Relaxed structures: P63/mmc La(0001) on P63/mmc Al5C3N(0001)

7 cells of La(0001) on 9 of Al5C3N(0001), with [41-50] along [11-20]; the film is strained by +0.4% and +0.4% in the plane and −0.4% along its normal. The learned potential PET-MAD placed the film on the substrate, for up to three pairs of terminations. DFT then relaxed up to 6 Å on each side of the interface, with the rest of the substrate held and the rest of the film rigid, and the same atoms of each slab alone.

The interface (Al90C54La28N18), relaxed in r2SCAN+rVV10:
190
Lattice="9.9668 0 0 -4.9834 8.6315 0 0 0 43.2" pbc="T T F"
N -1.659 2.874 6.564
N 1.663 2.874 6.564
N 4.986 2.874 6.564
N -3.32 5.751 6.564
N 0.002 5.751 6.564
N 3.325 5.751 6.564
N -4.981 8.628 6.564
N -1.659 8.628 6.564
N 1.663 8.628 6.564
Al 1.663 0.956 6.703
Al 4.985 0.956 6.703
Al 8.307 0.956 6.703
Al 0.002 3.833 6.703
Al 3.324 3.833 6.703
Al 6.646 3.833 6.703
Al -1.66 6.71 6.703
Al 1.663 6.71 6.703
Al 4.985 6.71 6.703
Al -1.66 2.873 8.594
Al 1.662 2.873 8.594
Al 4.985 2.873 8.594
Al -3.321 5.75 8.594
Al 0.001 5.75 8.594
Al 3.324 5.75 8.594
Al -4.982 8.628 8.594
Al -1.66 8.628 8.594
Al 1.663 8.628 8.594
C 1.663 0.955 8.914
C 4.985 0.955 8.914
C 8.308 0.955 8.914
C 0.002 3.833 8.914
C 3.324 3.833 8.914
C 6.647 3.833 8.914
C -1.659 6.71 8.914
C 1.663 6.71 8.914
C 4.986 6.71 8.914
Al 1.661 0.959 10.826
Al 4.984 0.959 10.826
Al 8.306 0.959 10.826
Al 0 3.836 10.826
Al 3.322 3.836 10.826
Al 6.645 3.836 10.826
Al -1.661 6.714 10.826
Al 1.661 6.714 10.826
Al 4.984 6.714 10.826
C 0 0 11.816
C 3.322 0 11.816
C 6.644 0 11.816
C -1.661 2.877 11.816
C 1.661 2.877 11.816
C 4.983 2.877 11.816
C -3.322 5.754 11.816
C 0 5.754 11.816
C 3.322 5.754 11.816
Al 0 1.918 12.807
Al 3.322 1.918 12.807
Al 6.645 1.918 12.807
Al -1.661 4.795 12.807
Al 1.661 4.795 12.807
Al 4.983 4.795 12.807
Al -3.322 7.672 12.807
Al 0 7.672 12.807
Al 3.322 7.672 12.807
C 0 1.918 14.723
C 3.322 1.918 14.723
C 6.645 1.918 14.723
C -1.661 4.795 14.723
C 1.661 4.795 14.723
C 4.983 4.795 14.723
C -3.322 7.672 14.723
C 0 7.672 14.723
C 3.322 7.672 14.723
Al 0 0 15.015
Al 3.322 0 15.015
Al 6.644 0 15.015
Al -1.661 2.877 15.015
Al 1.661 2.877 15.015
Al 4.983 2.877 15.015
Al -3.322 5.754 15.015
Al 0 5.754 15.015
Al 3.322 5.754 15.015
N 0 0 17.005
N 3.322 0 17.005
N 6.644 0 17.005
Al 0 1.918 17.005
Al 3.322 1.918 17.005
Al 6.645 1.918 17.005
N -1.661 2.877 17.005
N 1.661 2.877 17.005
N 4.983 2.877 17.005
Al -1.661 4.795 17.005
Al 1.661 4.795 17.005
Al 4.983 4.795 17.005
N -3.322 5.754 17.005
N 0 5.754 17.005
N 3.322 5.754 17.005
Al -3.322 7.672 17.005
Al 0 7.672 17.005
Al 3.322 7.672 17.005
Al 0 0 18.995
Al 3.322 0 18.995
Al 6.644 0 18.995
Al -1.661 2.877 18.995
Al 1.661 2.877 18.995
Al 4.983 2.877 18.995
Al -3.322 5.754 18.995
Al 0 5.754 18.995
Al 3.322 5.754 18.995
C 0 1.918 19.287
C 3.322 1.918 19.287
C 6.645 1.918 19.287
C -1.661 4.795 19.287
C 1.661 4.795 19.287
C 4.983 4.795 19.287
C -3.322 7.672 19.287
C 0 7.672 19.287
C 3.322 7.672 19.287
Al 0.005 1.874 21.189
Al 3.318 1.907 21.201
Al 6.655 1.922 21.201
Al -1.67 4.796 21.221
Al 1.662 4.791 21.222
Al 4.975 4.804 21.201
Al -3.363 7.692 21.189
Al 0.003 7.679 21.222
Al 3.36 7.7 21.189
C 0.001 0.001 22.21
C 3.312 0.02 22.19
C 6.671 0.015 22.192
C 1.657 2.848 22.19
C 4.982 2.877 22.186
C 8.294 2.862 22.186
C 3.342 5.755 22.188
C 6.621 5.772 22.19
C -0.001 5.757 22.31
Al 1.681 0.956 23.238
Al 5.012 0.987 23.221
Al 8.3 0.982 23.234
Al -0.015 3.678 23.159
Al 3.328 3.796 23.218
Al 6.607 3.848 23.219
Al 4.972 6.697 23.237
Al -1.794 6.805 23.159
Al 1.807 6.784 23.159
Al 0.001 5.758 24.703
C 5.058 0.975 25.146
C 3.292 3.762 25.139
C -0.034 3.854 25.083
C 6.592 3.891 25.141
C -1.634 6.733 25.085
C 1.668 6.681 25.084
C 1.684 0.925 25.197
C 8.323 0.995 25.192
C 4.948 6.709 25.195
Al 3.423 0.019 25.432
Al 1.611 2.874 25.442
Al 8.237 2.953 25.443
Al 3.294 5.656 25.429
Al -3.298 5.788 25.439
Al 1.688 8.594 25.437
Al 4.982 8.631 25.375
Al 4.979 2.88 25.495
La -0.005 5.711 27.52
La -0.312 1.944 27.914
La 3.474 7.343 27.903
La -3.127 7.906 27.89
La 5.203 0.999 28.042
La 3.213 3.705 28.029
La 6.507 4.008 28.061
La 7.87 0.592 30.93
La 1.657 1.561 30.947
La -1.19 4.169 30.924
La 2.096 5.386 30.999
La 5.69 6.526 30.962
La -0.639 7.67 30.963
La 5.058 2.89 31.087
La 5.609 0.906 33.974
La -0.798 2.139 33.974
La 2.761 3.373 33.974
La 6.321 4.606 33.974
La -0.086 5.839 33.974
La 3.473 7.072 33.974
La -2.934 8.305 33.974
La 9.88 0.082 36.733
La 3.473 1.315 36.733
La 7.033 2.548 36.733
La 0.626 3.781 36.733
La 4.185 5.014 36.733
La -2.222 6.247 36.733
La 1.338 7.48 36.733

The strained slab of P63/mmc La(0001) alone (La28), relaxed in r2SCAN+rVV10:
28
Lattice="9.9668 0 0 -4.9834 8.6315 0 0 0 22.4" pbc="T T F"
La 5.592 0.879 6.891
La -0.81 2.123 6.89
La 2.746 3.365 6.886
La 6.32 4.593 6.884
La -0.099 5.825 6.877
La 3.454 7.053 6.889
La -2.943 8.281 6.89
La 7.857 0.447 9.719
La 1.454 1.678 9.715
La 5.014 2.912 9.708
La -1.393 4.147 9.713
La 2.158 5.379 9.719
La 5.719 6.611 9.717
La -0.686 7.844 9.725
La 5.598 0.852 12.762
La -0.809 2.085 12.762
La 2.75 3.318 12.762
La 6.31 4.551 12.762
La -0.097 5.784 12.762
La 3.462 7.017 12.762
La -2.945 8.25 12.762
La 9.869 0.028 15.521
La 3.462 1.26 15.521
La 7.022 2.494 15.521
La 0.615 3.727 15.521
La 4.174 4.96 15.521
La -2.233 6.193 15.521
La 1.327 7.426 15.521

The interface (Al90C54La28N18), relaxed in r2SCAN+rVV10:
190
Lattice="9.9668 0 0 -4.9834 8.6315 0 0 0 43.2" pbc="T T F"
Al 1.661 2.876 6.532
Al 4.983 2.876 6.532
Al 8.305 2.876 6.532
Al -0.001 5.753 6.532
Al 3.322 5.753 6.532
Al 6.644 5.753 6.532
Al -1.662 8.63 6.532
Al 1.661 8.63 6.532
Al 4.983 8.63 6.532
C 0 1.917 6.776
C 3.322 1.917 6.776
C 6.644 1.917 6.776
C -1.662 4.794 6.776
C 1.661 4.794 6.776
C 4.983 4.794 6.776
C -3.323 7.671 6.776
C 0 7.671 6.776
C 3.322 7.671 6.776
Al 0.004 1.916 8.717
Al 3.326 1.916 8.717
Al 6.648 1.916 8.717
Al -1.658 4.793 8.717
Al 1.665 4.793 8.717
Al 4.987 4.793 8.717
Al -3.319 7.67 8.717
Al 0.004 7.67 8.717
Al 3.326 7.67 8.717
C -1.66 2.875 9.724
C 1.662 2.875 9.724
C 4.984 2.875 9.724
C -3.321 5.753 9.724
C 0.001 5.753 9.724
C 3.323 5.753 9.724
C -4.983 8.63 9.724
C -1.66 8.63 9.724
C 1.662 8.63 9.724
Al 1.661 0.958 10.709
Al 4.984 0.958 10.709
Al 8.306 0.958 10.709
Al 0 3.835 10.709
Al 3.323 3.835 10.709
Al 6.645 3.835 10.709
Al -1.661 6.712 10.709
Al 1.662 6.712 10.709
Al 4.984 6.712 10.709
C 1.661 0.959 12.623
C 4.983 0.959 12.623
C 8.306 0.959 12.623
C 0 3.836 12.623
C 3.322 3.836 12.623
C 6.645 3.836 12.623
C -1.661 6.713 12.623
C 1.661 6.713 12.623
C 4.983 6.713 12.623
Al 0 0 12.914
Al 3.322 0 12.914
Al 6.644 0 12.914
Al -1.661 2.877 12.914
Al 1.661 2.877 12.914
Al 4.983 2.877 12.914
Al -3.322 5.754 12.914
Al 0 5.754 12.914
Al 3.322 5.754 12.914
N 0 0 14.905
N 3.322 0 14.905
N 6.644 0 14.905
Al 1.661 0.959 14.905
Al 4.983 0.959 14.905
Al 8.306 0.959 14.905
N -1.661 2.877 14.905
N 1.661 2.877 14.905
N 4.983 2.877 14.905
Al 0 3.836 14.905
Al 3.322 3.836 14.905
Al 6.645 3.836 14.905
N -3.322 5.754 14.905
N 0 5.754 14.905
N 3.322 5.754 14.905
Al -1.661 6.713 14.905
Al 1.661 6.713 14.905
Al 4.983 6.713 14.905
Al 0 0 16.895
Al 3.322 0 16.895
Al 6.644 0 16.895
Al -1.661 2.877 16.895
Al 1.661 2.877 16.895
Al 4.983 2.877 16.895
Al -3.322 5.754 16.895
Al 0 5.754 16.895
Al 3.322 5.754 16.895
C 1.661 0.959 17.187
C 4.983 0.959 17.187
C 8.306 0.959 17.187
C 0 3.836 17.187
C 3.322 3.836 17.187
C 6.645 3.836 17.187
C -1.661 6.713 17.187
C 1.661 6.713 17.187
C 4.983 6.713 17.187
Al 1.661 0.959 19.103
Al 4.983 0.959 19.103
Al 8.306 0.959 19.103
Al 0 3.836 19.103
Al 3.322 3.836 19.103
Al 6.645 3.836 19.103
Al -1.661 6.713 19.103
Al 1.661 6.713 19.103
Al 4.983 6.713 19.103
C 0 0 20.094
C 3.322 0 20.094
C 6.644 0 20.094
C -1.661 2.877 20.094
C 1.661 2.877 20.094
C 4.983 2.877 20.094
C -3.322 5.754 20.094
C 0 5.754 20.094
C 3.322 5.754 20.094
Al 0.002 1.918 21.051
Al 3.298 1.922 21.096
Al 6.651 1.91 21.092
Al -1.649 4.769 21.096
Al 1.655 4.791 21.096
Al 4.985 4.795 21.067
Al -3.316 7.68 21.092
Al 0.003 7.67 21.089
Al 3.343 7.691 21.096
C 0.003 1.919 22.925
C 3.288 1.934 23.023
C 6.632 1.896 23.016
C -1.653 4.751 23.022
C 1.656 4.81 23.02
C 4.985 4.796 22.991
C -3.295 7.668 23.016
C 0.003 7.667 23.011
C 3.364 7.695 23.023
Al 3.348 0.018 23.319
Al 0.043 0.063 23.343
Al 8.342 2.812 23.343
Al 4.965 2.857 23.278
Al -3.29 5.745 23.275
Al -0.02 5.756 23.323
Al 3.313 5.779 23.28
Al 1.671 8.6 23.316
Al 1.594 2.874 23.35
Al 4.986 4.799 25.042
Al 6.603 1.892 25.152
Al 3.275 1.965 25.226
Al -1.679 4.72 25.217
Al 1.668 4.833 25.179
Al -3.277 7.646 25.152
Al 3.4 7.692 25.209
N 4.972 2.896 25.343
N 6.642 5.734 25.335
N 3.346 5.762 25.341
Al 0.006 7.668 25.274
N 3.338 0.021 25.354
N 8.251 2.812 25.352
N 1.639 2.943 25.357
N -0.023 5.747 25.358
N -4.897 8.616 25.355
N 1.682 8.609 25.355
Al 0 1.919 25.66
La 4.433 0.959 28.075
La 8.067 2.606 28.139
La 4.981 4.742 28.094
La -1.328 6.132 28.059
La 2.039 7.174 28.063
La 0.405 0.008 28.152
La 1.469 3.16 28.19
La 0.831 5.577 31.036
La -2.058 8.133 31.047
La 6.577 0.671 31.076
La 3.785 3.156 31.091
La 7.181 4.448 31.131
La 4.357 6.761 31.13
La 0.106 1.911 31.21
La 4.271 1.088 34.117
La 7.83 2.321 34.117
La 1.423 3.554 34.117
La 4.982 4.787 34.117
La -1.425 6.02 34.117
La 2.135 7.253 34.117
La -4.272 8.486 34.117
La 8.542 0.263 36.875
La 2.135 1.496 36.875
La 5.694 2.729 36.875
La -0.713 3.962 36.875
La 2.847 5.195 36.875
La -3.56 6.428 36.875
La -0.001 7.662 36.875
